Relaxed surfaces of Au2Ti9C6Si2 (R-3m)

Miller indices refer to the conventional cell with roughly a = 3.1 Å, c = 87.2 Å. A slab's termination, or an adsorbate's site, needn't be the most stable one. Unless it was free, the lattice is the bulk crystal's, which may come from another functional.

A (0001) slab (2 Au, 6 C, 2 Si and 9 Ti atoms), relaxed in RPBE:
19
Lattice="3.1015 0 0 -1.5507 2.686 0 0 0 41.6764" pbc="T T F"
Au 0 0 7.394
Ti 0 1.791 9.565
C 1.551 0.895 10.622
Ti 0 0 11.945
C 0 1.791 13.22
Ti 1.551 0.895 14.326
Si 0 0 16.39
Ti 1.551 0.895 18.437
C 0 1.791 19.549
Ti 0 0 20.838
C 1.551 0.895 22.127
Ti 0 1.791 23.239
Si 0 0 25.287
Ti 0 1.791 27.351
C 1.551 0.895 28.457
Ti 0 0 29.731
C 0 1.791 31.054
Ti 1.551 0.895 32.112
Au 0 0 34.282

A (0001) slab with O added as an adsorbate (8 Au, 24 C, 1 O, 8 Si and 36 Ti atoms), relaxed in RPBE with the first 40 atoms held:
77
Lattice="6.203 0 0 -3.1015 5.3719 0 0 0 41.6764" pbc="T T F"
Au 0 0 6.144
Au 3.101 0 6.144
Au -1.551 2.686 6.144
Au 1.551 2.686 6.144
Ti 0 1.791 8.315
Ti 3.101 1.791 8.315
Ti -1.551 4.477 8.315
Ti 1.551 4.477 8.315
C 1.551 0.895 9.372
C 4.652 0.895 9.372
C 0 3.581 9.372
C 3.101 3.581 9.372
Ti 0 0 10.695
Ti 3.101 0 10.695
Ti -1.551 2.686 10.695
Ti 1.551 2.686 10.695
C 0 1.791 11.97
C 3.101 1.791 11.97
C -1.551 4.477 11.97
C 1.551 4.477 11.97
Ti 1.551 0.895 13.076
Ti 4.652 0.895 13.076
Ti 0 3.581 13.076
Ti 3.101 3.581 13.076
Si 0 0 15.14
Si 3.101 0 15.14
Si -1.551 2.686 15.14
Si 1.551 2.686 15.14
Ti 1.551 0.895 17.187
Ti 4.652 0.895 17.187
Ti 0 3.581 17.187
Ti 3.101 3.581 17.187
C 0 1.791 18.299
C 3.101 1.791 18.299
C -1.551 4.477 18.299
C 1.551 4.477 18.299
Ti 0 0 19.588
Ti 3.101 0 19.588
Ti -1.551 2.686 19.588
Ti 1.551 2.686 19.588
C 1.551 0.895 20.879
C 4.652 0.895 20.879
C 0 3.582 20.879
C 3.102 3.581 20.879
Ti 0 1.791 21.986
Ti 3.102 1.791 21.989
Ti -1.551 4.477 21.988
Ti 1.551 4.477 21.989
Si 0.002 0.002 24.049
Si -1.548 2.686 24.049
Si 1.549 2.685 24.049
Si 3.101 0 24.052
Ti 0.001 1.791 26.125
Ti 3.103 1.793 26.115
Ti -1.552 4.476 26.116
Ti 1.554 4.476 26.115
C 1.554 0.895 27.223
C 4.652 0.895 27.223
C 0.001 3.584 27.223
C 3.103 3.582 27.234
Ti 3.103 0.001 28.488
Ti 1.557 2.69 28.506
Ti 4.648 2.689 28.506
Ti 3.102 5.367 28.506
C 0.001 1.791 29.814
C 3.103 1.789 29.834
C -1.547 4.479 29.835
C 1.55 4.479 29.834
Ti 1.553 0.896 30.862
Ti 4.652 0.895 30.863
Ti 0.001 3.583 30.862
Ti 3.103 3.582 30.958
O 3.099 3.58 32.924
Au -0.001 5.371 33.039
Au -0.003 0.276 33.26
Au -1.313 2.545 33.26
Au 1.307 2.545 33.263

A (0001) slab with O added as an adsorbate (8 Au, 24 C, 1 O, 8 Si and 36 Ti atoms), relaxed in RPBE with the first 40 atoms held:
77
Lattice="6.203 0 0 -3.1015 5.3719 0 0 0 41.6764" pbc="T T F"
Au 0 0 6.144
Au 3.101 0 6.144
Au -1.551 2.686 6.144
Au 1.551 2.686 6.144
Ti 0 1.791 8.315
Ti 3.101 1.791 8.315
Ti -1.551 4.477 8.315
Ti 1.551 4.477 8.315
C 1.551 0.895 9.372
C 4.652 0.895 9.372
C 0 3.581 9.372
C 3.101 3.581 9.372
Ti 0 0 10.695
Ti 3.101 0 10.695
Ti -1.551 2.686 10.695
Ti 1.551 2.686 10.695
C 0 1.791 11.97
C 3.101 1.791 11.97
C -1.551 4.477 11.97
C 1.551 4.477 11.97
Ti 1.551 0.895 13.076
Ti 4.652 0.895 13.076
Ti 0 3.581 13.076
Ti 3.101 3.581 13.076
Si 0 0 15.14
Si 3.101 0 15.14
Si -1.551 2.686 15.14
Si 1.551 2.686 15.14
Ti 1.551 0.895 17.187
Ti 4.652 0.895 17.187
Ti 0 3.581 17.187
Ti 3.101 3.581 17.187
C 0 1.791 18.299
C 3.101 1.791 18.299
C -1.551 4.477 18.299
C 1.551 4.477 18.299
Ti 0 0 19.588
Ti 3.101 0 19.588
Ti -1.551 2.686 19.588
Ti 1.551 2.686 19.588
C 1.551 0.895 20.878
C 4.652 0.895 20.878
C 0 3.581 20.878
C 3.101 3.581 20.879
Ti 0 1.791 21.986
Ti 3.101 1.791 21.986
Ti -1.551 4.477 21.986
Ti 1.551 4.477 21.986
Si 0 0.001 24.048
Si 3.101 0 24.049
Si -1.549 2.685 24.048
Si 1.549 2.685 24.048
Ti 0 1.791 26.109
Ti 3.101 1.791 26.11
Ti -1.551 4.476 26.11
Ti 1.551 4.476 26.11
C 1.55 0.896 27.22
C 4.653 0.896 27.22
C 0 3.58 27.22
C 3.101 3.581 27.222
Ti 0 0 28.495
Ti 3.101 0 28.496
Ti -1.551 2.686 28.495
Ti 1.551 2.686 28.495
C 0 1.791 29.823
C 3.101 1.79 29.812
C -1.55 4.477 29.812
C 1.55 4.477 29.812
Ti 1.557 0.892 30.881
Ti 4.646 0.892 30.881
Ti 0 3.589 30.881
Ti 3.101 3.581 30.903
Au 3.101 0 32.984
Au 1.565 2.694 33.073
Au 4.638 2.694 33.073
Au 3.101 5.356 33.073
O 0 1.791 34.376

A (0001) slab (8 Au, 24 C, 8 Si and 36 Ti atoms), relaxed in RPBE with the first 40 atoms held:
76
Lattice="6.203 0 0 -3.1015 5.3719 0 0 0 41.6764" pbc="T T F"
Au 0 0 6.144
Au 3.101 0 6.144
Au -1.551 2.686 6.144
Au 1.551 2.686 6.144
Ti 0 1.791 8.315
Ti 3.101 1.791 8.315
Ti -1.551 4.477 8.315
Ti 1.551 4.477 8.315
C 1.551 0.895 9.372
C 4.652 0.895 9.372
C 0 3.581 9.372
C 3.101 3.581 9.372
Ti 0 0 10.695
Ti 3.101 0 10.695
Ti -1.551 2.686 10.695
Ti 1.551 2.686 10.695
C 0 1.791 11.97
C 3.101 1.791 11.97
C -1.551 4.477 11.97
C 1.551 4.477 11.97
Ti 1.551 0.895 13.076
Ti 4.652 0.895 13.076
Ti 0 3.581 13.076
Ti 3.101 3.581 13.076
Si 0 0 15.14
Si 3.101 0 15.14
Si -1.551 2.686 15.14
Si 1.551 2.686 15.14
Ti 1.551 0.895 17.187
Ti 4.652 0.895 17.187
Ti 0 3.581 17.187
Ti 3.101 3.581 17.187
C 0 1.791 18.299
C 3.101 1.791 18.299
C -1.551 4.477 18.299
C 1.551 4.477 18.299
Ti 0 0 19.588
Ti 3.101 0 19.588
Ti -1.551 2.686 19.588
Ti 1.551 2.686 19.588
C 1.551 0.895 20.879
C 4.652 0.895 20.879
C 0 3.581 20.879
C 3.102 3.581 20.879
Ti 0 1.791 21.988
Ti 3.102 1.791 21.988
Ti -1.551 4.477 21.988
Ti 1.551 4.477 21.988
Si 0.001 0.001 24.048
Si 3.104 0.001 24.048
Si -1.549 2.687 24.048
Si 1.553 2.687 24.048
Ti 0.004 1.793 26.117
Ti 3.105 1.793 26.117
Ti -1.547 4.479 26.116
Ti 1.554 4.479 26.117
C 1.554 0.897 27.223
C 4.656 0.897 27.223
C 0.004 3.583 27.223
C 3.105 3.583 27.223
Ti 0.004 0.002 28.498
Ti 3.105 0.002 28.498
Ti -1.547 2.688 28.498
Ti 1.554 2.688 28.498
C 0.004 1.793 29.822
C 3.105 1.793 29.822
C -1.547 4.479 29.822
C 1.554 4.479 29.822
Ti 1.554 0.898 30.88
Ti 4.656 0.898 30.88
Ti 0.004 3.583 30.88
Ti 3.105 3.583 30.88
Au 0.004 0 33.05
Au 3.105 0.002 33.051
Au -1.549 2.689 33.05
Au 1.556 2.689 33.05
